Relaxed structures from a DFT study of SiClF3 adsorbed on Ni-terminated δ-Ni2Si(100) (axes b < a < c)

They can include metastable forms and reference structures, such as a clean host or a free molecule. Learned potentials proposed many of the starting structures, and made any amorphous part.

A slab (ClF3Ni48Si25), relaxed in rev-vdW-DF2 with the first 32 atoms held:
77
Lattice="10.2355 0 0 -0.551 10.2207 0 0 0 25" pbc="T T F"
Ni 0.311 1.679 6
Ni 7.85 4.234 6
Ni 5.154 6.789 6
Ni 2.457 9.344 6
Ni 4.737 0.949 6.646
Ni 2.041 3.504 6.646
Ni 9.58 6.059 6.646
Ni 6.883 8.614 6.646
Si 9.008 0.055 6.872
Si 6.311 2.61 6.872
Si 3.615 5.165 6.872
Si 0.918 7.72 6.872
Si 2.542 1.332 7.232
Si -0.155 3.887 7.232
Si 7.384 6.443 7.232
Si 4.687 8.998 7.232
Ni 8.507 2.226 7.459
Ni 5.81 4.782 7.459
Ni 3.114 7.337 7.459
Ni 0.417 9.892 7.459
Ni 6.777 0.401 8.104
Ni 4.081 2.956 8.104
Ni 1.384 5.511 8.104
Ni 8.923 8.067 8.104
Ni 0.762 2.154 8.508
Ni 8.3 4.709 8.508
Ni 5.604 7.264 8.508
Ni 2.907 9.819 8.508
Ni 9.268 0.329 9.154
Ni 6.571 2.884 9.154
Ni 3.874 5.439 9.154
Ni 1.178 7.994 9.154
Si 5.001 1.22 9.334
Si 2.298 3.78 9.329
Si 9.837 6.335 9.344
Si 7.144 8.887 9.346
Si 8.733 2.465 9.788
Si 6.033 5.015 9.788
Si 3.339 7.576 9.786
Si 0.642 10.128 9.791
Ni 2.777 1.579 9.906
Ni 0.078 4.136 9.92
Ni 7.616 6.688 9.928
Ni 4.922 9.243 9.925
Ni 7.199 0.839 10.535
Ni 1.796 5.956 10.542
Ni 9.341 8.507 10.539
Ni 4.49 3.384 10.58
Ni 0.345 1.716 11.047
Ni 7.892 4.274 11.042
Ni 5.191 6.832 11.042
Ni 2.496 9.385 11.046
Ni 4.713 0.927 11.563
Ni 2.016 3.475 11.556
Ni 9.559 6.037 11.576
Ni 6.862 8.591 11.576
Si 2.525 1.316 12.219
Ni 8.476 2.196 12.218
Si 6.239 2.537 12.246
Si -0.172 3.867 12.244
Ni 5.792 4.759 12.207
Si 3.55 5.095 12.208
Ni 3.085 7.31 12.214
Ni 0.39 9.86 12.219
Si 7.371 6.428 12.259
Si 0.847 7.646 12.289
Si 4.67 8.982 12.255
Si 8.389 10.202 12.287
Ni 6.736 0.363 12.893
Ni 1.352 5.464 12.896
Ni 8.884 8.027 12.905
Ni 4.035 2.923 12.961
F 1.174 2.236 15.374
Cl 4.089 2.891 15.351
F 1.758 4.745 15.563
Si 2.185 3.28 15.975
F 2.158 3.181 17.547

A slab (ClF3Ni48Si25), relaxed in rev-vdW-DF2 with the first 32 atoms held:
77
Lattice="10.2355 0 0 -0.551 10.2207 0 0 0 25" pbc="T T F"
Ni 0.311 1.679 6
Ni 7.85 4.234 6
Ni 5.154 6.789 6
Ni 2.457 9.344 6
Ni 4.737 0.949 6.646
Ni 2.041 3.504 6.646
Ni 9.58 6.059 6.646
Ni 6.883 8.614 6.646
Si 9.008 0.055 6.872
Si 6.311 2.61 6.872
Si 3.615 5.165 6.872
Si 0.918 7.72 6.872
Si 2.542 1.332 7.232
Si -0.155 3.887 7.232
Si 7.384 6.443 7.232
Si 4.687 8.998 7.232
Ni 8.507 2.226 7.459
Ni 5.81 4.782 7.459
Ni 3.114 7.337 7.459
Ni 0.417 9.892 7.459
Ni 6.777 0.401 8.104
Ni 4.081 2.956 8.104
Ni 1.384 5.511 8.104
Ni 8.923 8.067 8.104
Ni 0.762 2.154 8.508
Ni 8.3 4.709 8.508
Ni 5.604 7.264 8.508
Ni 2.907 9.819 8.508
Ni 9.268 0.329 9.154
Ni 6.571 2.884 9.154
Ni 3.874 5.439 9.154
Ni 1.178 7.994 9.154
Si 4.994 1.226 9.335
Si 2.299 3.779 9.346
Si 9.841 6.331 9.344
Si 7.145 8.886 9.329
Si 8.729 2.461 9.788
Si 6.036 5.02 9.787
Si 3.338 7.574 9.791
Si 0.644 10.13 9.786
Ni 2.775 1.58 9.926
Ni 0.077 4.132 9.928
Ni 7.62 6.688 9.92
Ni 4.922 9.245 9.906
Ni 4.495 3.401 10.535
Ni 1.802 5.952 10.539
Ni 9.345 8.502 10.542
Ni 7.183 0.833 10.58
Ni 0.352 1.718 11.042
Ni 7.888 4.278 11.042
Ni 5.189 6.825 11.047
Ni 2.496 9.385 11.046
Ni 4.717 0.923 11.564
Ni 2.019 3.482 11.576
Ni 9.559 6.037 11.575
Ni 6.856 8.588 11.556
Ni 8.485 2.207 12.207
Si 6.243 2.534 12.247
Ni 5.782 4.749 12.218
Si 7.365 6.424 12.244
Ni 3.084 7.308 12.218
Si 4.673 8.981 12.22
Ni 0.392 9.862 12.214
Si 8.391 10.207 12.205
Si 2.527 1.314 12.255
Si -0.169 3.873 12.259
Si 3.546 5.093 12.287
Si 0.848 7.645 12.288
Ni 4.045 2.913 12.893
Ni 1.346 5.471 12.905
Ni 8.878 8.032 12.896
Ni 6.748 0.354 12.961
Cl 6.733 0.408 15.348
F 5.66 7.687 15.38
F 8.142 8.384 15.55
Si 6.662 8.745 15.972
F 6.575 8.715 17.546

A slab (ClF3Ni48Si25), relaxed in rev-vdW-DF2 with the first 32 atoms held:
77
Lattice="10.2355 0 0 -0.551 10.2207 0 0 0 25" pbc="T T F"
Ni 0.311 1.679 6
Ni 7.85 4.234 6
Ni 5.154 6.789 6
Ni 2.457 9.344 6
Ni 4.737 0.949 6.646
Ni 2.041 3.504 6.646
Ni 9.58 6.059 6.646
Ni 6.883 8.614 6.646
Si 9.008 0.055 6.872
Si 6.311 2.61 6.872
Si 3.615 5.165 6.872
Si 0.918 7.72 6.872
Si 2.542 1.332 7.232
Si -0.155 3.887 7.232
Si 7.384 6.443 7.232
Si 4.687 8.998 7.232
Ni 8.507 2.226 7.459
Ni 5.81 4.782 7.459
Ni 3.114 7.337 7.459
Ni 0.417 9.892 7.459
Ni 6.777 0.401 8.104
Ni 4.081 2.956 8.104
Ni 1.384 5.511 8.104
Ni 8.923 8.067 8.104
Ni 0.762 2.154 8.508
Ni 8.3 4.709 8.508
Ni 5.604 7.264 8.508
Ni 2.907 9.819 8.508
Ni 9.268 0.329 9.154
Ni 6.571 2.884 9.154
Ni 3.874 5.439 9.154
Ni 1.178 7.994 9.154
Si 4.998 1.22 9.324
Si 2.297 3.781 9.336
Si 9.838 6.334 9.346
Si 7.145 8.886 9.346
Si 8.736 2.465 9.784
Si 6.032 5.018 9.787
Si 3.339 7.575 9.787
Si 0.641 10.129 9.791
Ni 2.775 1.58 9.907
Ni 0.078 4.135 9.928
Ni 7.617 6.688 9.929
Ni 4.923 9.243 9.92
Ni 7.2 0.836 10.54
Ni 1.799 5.957 10.536
Ni 9.341 8.508 10.54
Ni 4.485 3.39 10.579
Ni 0.352 1.72 11.044
Ni 7.891 4.274 11.041
Ni 5.192 6.836 11.041
Ni 2.492 9.38 11.048
Ni 4.709 0.922 11.55
Ni 2.021 3.477 11.567
Ni 9.558 6.037 11.577
Ni 6.862 8.593 11.579
Si 2.528 1.315 12.223
Ni 8.484 2.196 12.211
Si 6.247 2.544 12.179
Ni 5.788 4.765 12.205
Si 3.546 5.089 12.245
Ni 3.087 7.305 12.218
Si 4.668 8.983 12.248
Ni 0.387 9.864 12.219
Si -0.17 3.869 12.258
Si 7.372 6.429 12.26
Si 0.85 7.649 12.285
Si 8.386 10.2 12.29
Ni 6.73 0.373 12.895
Ni 1.349 5.469 12.893
Ni 8.886 8.026 12.906
Ni 4.057 2.911 12.96
Cl 3.935 2.868 15.346
F 6.296 1.058 15.581
F 6.828 3.588 15.587
Si 5.811 2.485 16.057
F 5.742 2.485 17.632

A slab (ClF3Ni48Si25), relaxed in rev-vdW-DF2 with the first 32 atoms held:
77
Lattice="10.2355 0 0 -0.551 10.2207 0 0 0 25" pbc="T T F"
Ni 0.311 1.679 6
Ni 7.85 4.234 6
Ni 5.154 6.789 6
Ni 2.457 9.344 6
Ni 4.737 0.949 6.646
Ni 2.041 3.504 6.646
Ni 9.58 6.059 6.646
Ni 6.883 8.614 6.646
Si 9.008 0.055 6.872
Si 6.311 2.61 6.872
Si 3.615 5.165 6.872
Si 0.918 7.72 6.872
Si 2.542 1.332 7.232
Si -0.155 3.887 7.232
Si 7.384 6.443 7.232
Si 4.687 8.998 7.232
Ni 8.507 2.226 7.459
Ni 5.81 4.782 7.459
Ni 3.114 7.337 7.459
Ni 0.417 9.892 7.459
Ni 6.777 0.401 8.104
Ni 4.081 2.956 8.104
Ni 1.384 5.511 8.104
Ni 8.923 8.067 8.104
Ni 0.762 2.154 8.508
Ni 8.3 4.709 8.508
Ni 5.604 7.264 8.508
Ni 2.907 9.819 8.508
Ni 9.268 0.329 9.154
Ni 6.571 2.884 9.154
Ni 3.874 5.439 9.154
Ni 1.178 7.994 9.154
Si 4.996 1.224 9.346
Si 2.303 3.776 9.346
Si 9.841 6.33 9.324
Si 7.139 8.892 9.336
Si 8.733 2.465 9.787
Si 6.034 5.019 9.791
Si 3.342 7.575 9.784
Si 0.639 10.129 9.787
Ni 2.775 1.577 9.929
Ni 0.081 4.133 9.92
Ni 7.618 6.69 9.907
Ni 4.92 9.246 9.928
Ni 7.192 0.846 10.536
Ni 4.499 3.397 10.54
Ni 1.807 5.946 10.54
Ni 9.327 8.5 10.579
Ni 0.35 1.726 11.041
Ni 7.885 4.269 11.048
Ni 5.194 6.83 11.044
Ni 2.498 9.384 11.041
Ni 4.716 0.927 11.577
Ni 2.019 3.483 11.579
Ni 9.551 6.032 11.55
Ni 6.863 8.588 11.567
Ni 8.48 2.195 12.218
Si -0.174 3.872 12.248
Ni 5.781 4.754 12.219
Si 7.371 6.425 12.223
Ni 3.091 7.306 12.211
Si 0.854 7.655 12.179
Ni 0.395 9.876 12.205
Si 8.389 10.199 12.245
Si 2.529 1.319 12.26
Si 6.243 2.538 12.284
Si 3.544 5.09 12.291
Si 4.673 8.98 12.258
Ni 6.742 0.358 12.893
Ni 4.044 2.916 12.906
Ni 1.337 5.483 12.895
Ni 8.899 8.022 12.96
Cl 8.777 7.986 15.346
F 0.888 6.154 15.576
F 1.44 8.679 15.591
Si 0.414 7.583 16.056
F 0.344 7.578 17.631

A slab (ClF3Ni48Si25), relaxed in rev-vdW-DF2 with the first 32 atoms held:
77
Lattice="10.2355 0 0 -0.551 10.2207 0 0 0 25" pbc="T T F"
Ni 0.311 1.679 6
Ni 7.85 4.234 6
Ni 5.154 6.789 6
Ni 2.457 9.344 6
Ni 4.737 0.949 6.646
Ni 2.041 3.504 6.646
Ni 9.58 6.059 6.646
Ni 6.883 8.614 6.646
Si 9.008 0.055 6.872
Si 6.311 2.61 6.872
Si 3.615 5.165 6.872
Si 0.918 7.72 6.872
Si 2.542 1.332 7.232
Si -0.155 3.887 7.232
Si 7.384 6.443 7.232
Si 4.687 8.998 7.232
Ni 8.507 2.226 7.459
Ni 5.81 4.782 7.459
Ni 3.114 7.337 7.459
Ni 0.417 9.892 7.459
Ni 6.777 0.401 8.104
Ni 4.081 2.956 8.104
Ni 1.384 5.511 8.104
Ni 8.923 8.067 8.104
Ni 0.762 2.154 8.508
Ni 8.3 4.709 8.508
Ni 5.604 7.264 8.508
Ni 2.907 9.819 8.508
Ni 9.268 0.329 9.154
Ni 6.571 2.884 9.154
Ni 3.874 5.439 9.154
Ni 1.178 7.994 9.154
Si 4.999 1.221 9.346
Si 2.302 3.775 9.325
Si 9.836 6.337 9.336
Si 7.141 8.889 9.346
Si 8.731 2.463 9.791
Si 6.039 5.02 9.784
Si 3.336 7.574 9.787
Si 0.643 10.131 9.787
Ni 2.777 1.578 9.921
Ni 0.079 4.135 9.907
Ni 7.617 6.691 9.928
Ni 4.92 9.243 9.929
Ni 7.195 0.842 10.54
Ni 4.503 3.391 10.54
Ni 9.338 8.512 10.536
Ni 1.789 5.945 10.578
Ni 0.346 1.715 11.047
Ni 7.891 4.275 11.044
Ni 5.194 6.829 11.041
Ni 2.495 9.392 11.041
Ni 4.716 0.928 11.579
Ni 2.012 3.477 11.551
Ni 9.56 6.032 11.567
Ni 6.862 8.593 11.577
Si 2.522 1.318 12.249
Ni 8.477 2.199 12.219
Si -0.168 3.871 12.224
Ni 5.788 4.751 12.211
Si 3.551 5.1 12.179
Ni 3.092 7.321 12.204
Si 0.85 7.645 12.242
Ni 0.39 9.861 12.218
Si 6.24 2.535 12.29
Si 7.369 6.425 12.258
Si 4.675 8.985 12.26
Si 8.388 10.204 12.285
Ni 6.741 0.361 12.906
Ni 4.034 2.929 12.895
Ni 8.888 8.024 12.893
Ni 1.36 5.468 12.96
Cl 1.239 5.446 15.346
F 3.604 3.64 15.589
F 4.131 6.17 15.579
Si 3.116 5.068 16.057
F 3.049 5.078 17.632
